Relaxed structures from a DFT study of gaseous SnMe2(NH2)2; name: diamidodimethyltin

They can include metastable forms and fragments. An ion may have rearranged or come apart. Learned potentials proposed many of the starting structures.

The neutral form of SnMe2(NH2)2 (2 C, 10 H, 2 N and 1 Sn atoms, singlet), relaxed in ωB97X-D3(BJ):
15
pbc="F F F"
Sn 0.064 -0.001 0.039
C 0.018 0.64 -1.98
H -0.327 -0.175 -2.632
H 1.024 0.943 -2.306
H -0.658 1.499 -2.093
C -1.765 -0.636 0.9
H -2.5 0.181 0.88
H -2.17 -1.495 0.347
H -1.609 -0.937 1.946
N 0.675 1.604 1.129
H 1.546 2.026 0.828
H 0.738 1.451 2.128
N 1.307 -1.61 0.097
H 1.426 -2.033 1.009
H 2.229 -1.458 -0.293

The cation of SnMe2(NH2)2 (2 C, 10 H, 2 N and 1 Sn atoms, charge +1, doublet), relaxed in ωB97X-D3(BJ):
15
pbc="F F F"
Sn -0.222 0.008 -0.125
C -0.205 1.128 -1.893
H -0.459 0.48 -2.744
H 0.792 1.561 -2.049
H -0.947 1.936 -1.826
C -1.78 -1.072 0.759
H -2.616 -0.397 0.988
H -2.131 -1.851 0.067
H -1.427 -1.542 1.687
N 0.831 1.016 1.338
H 1.607 1.631 1.116
H 0.914 0.659 2.284
N 1.531 -1.085 0.009
H 1.71 -1.719 0.781
H 2.403 -0.752 -0.391

The anion of SnMe2(NH2)2 (2 C, 10 H, 2 N and 1 Sn atoms, charge -1, doublet), relaxed in ωB97X-D3(BJ):
15
pbc="F F F"
Sn 0.44 -0.006 0.295
C 0.2 0.6 -1.777
H -0.184 -0.25 -2.365
H 1.155 0.927 -2.223
H -0.513 1.44 -1.832
C -1.562 -0.592 0.9
H -2.241 0.271 0.799
H -1.912 -1.415 0.255
H -1.591 -0.936 1.948
N 0.296 2.037 1.101
H 1.159 2.516 0.84
H 0.361 1.96 2.116
N 1.102 -2.049 -0.188
H 1.242 -2.532 0.7
H 2.046 -1.969 -0.57
